Relaxed surfaces of RhFe3 (P4/nmm)

Miller indices refer to the conventional cell with roughly a = 2.9 Å, c = 12.3 Å. A slab's termination, or an adsorbate's site, needn't be the most stable one. Unless it was free, the lattice is the bulk crystal's, which may come from another functional.

A (001) slab with CO added as an adsorbate (CFe30ORh10, net moment 86.7 μB), relaxed in RPBE with the first 20 atoms held:
42
Lattice="2.8765 5.753 0 -5.753 2.8765 0 0 0 24.6907" pbc="T T F"
Rh -3.596 2.157 5.958
Rh -0.719 2.157 5.958
Rh -3.596 5.034 5.958
Rh -0.719 5.034 5.958
Rh 2.157 5.034 5.958
Fe -5.034 3.596 7.455
Fe -2.157 3.596 7.455
Fe 0.719 3.596 7.455
Fe -2.157 6.472 7.455
Fe 0.719 6.472 7.455
Fe -3.596 2.157 8.941
Fe -0.719 2.157 8.941
Fe -3.596 5.034 8.941
Fe -0.719 5.034 8.941
Fe 2.157 5.034 8.941
Fe -5.034 3.596 10.372
Fe -2.157 3.596 10.372
Fe 0.719 3.596 10.372
Fe -2.157 6.472 10.372
Fe 0.719 6.472 10.372
Fe -3.596 2.159 11.817
Fe -0.718 2.155 11.817
Fe -3.597 5.033 11.817
Fe -0.719 5.034 11.814
Fe 2.159 5.034 11.817
Fe -2.157 3.594 13.248
Fe 0.72 3.595 13.248
Fe -2.159 6.472 13.248
Fe 0.719 6.473 13.248
Fe -5.034 3.596 13.264
Fe -3.596 2.158 14.726
Fe -0.718 2.156 14.726
Fe -3.597 5.032 14.727
Fe -0.719 5.034 14.728
Fe 2.159 5.034 14.726
Rh -2.165 3.598 16.217
Rh 0.717 3.589 16.217
Rh -2.155 6.48 16.217
Rh 0.727 6.469 16.217
Rh -5.034 3.596 16.366
C -5.032 3.587 18.227
O -5.03 3.579 19.39

A (001) slab with CO added as an adsorbate (CFe30ORh10, net moment 86.6 μB), relaxed in RPBE with the first 20 atoms held:
42
Lattice="2.8765 5.753 0 -5.753 2.8765 0 0 0 24.6907" pbc="T T F"
Rh -3.596 2.157 5.958
Rh -0.719 2.157 5.958
Rh -3.596 5.034 5.958
Rh -0.719 5.034 5.958
Rh 2.157 5.034 5.958
Fe -5.034 3.596 7.455
Fe -2.157 3.596 7.455
Fe 0.719 3.596 7.455
Fe -2.157 6.472 7.455
Fe 0.719 6.472 7.455
Fe -3.596 2.157 8.941
Fe -0.719 2.157 8.941
Fe -3.596 5.034 8.941
Fe -0.719 5.034 8.941
Fe 2.157 5.034 8.941
Fe -5.034 3.596 10.372
Fe -2.157 3.596 10.372
Fe 0.719 3.596 10.372
Fe -2.157 6.472 10.372
Fe 0.719 6.472 10.372
Fe -3.594 2.158 11.819
Fe -0.721 2.156 11.815
Fe -3.594 5.035 11.815
Fe -0.72 5.033 11.819
Fe 2.157 5.034 11.819
Fe -5.034 3.596 13.249
Fe -2.157 3.596 13.25
Fe 0.718 3.594 13.249
Fe -2.16 6.472 13.25
Fe 0.722 6.472 13.25
Fe -3.6 2.161 14.73
Fe -0.718 2.155 14.739
Fe -3.598 5.036 14.74
Fe -0.715 5.03 14.73
Fe 2.158 5.034 14.731
Rh -2.158 3.596 16.224
Rh 0.706 6.441 16.216
Rh -2.144 6.502 16.216
Rh 0.721 3.531 16.343
Rh -5.038 3.66 16.342
C 0.708 2.153 17.84
O 0.696 2.159 19.021
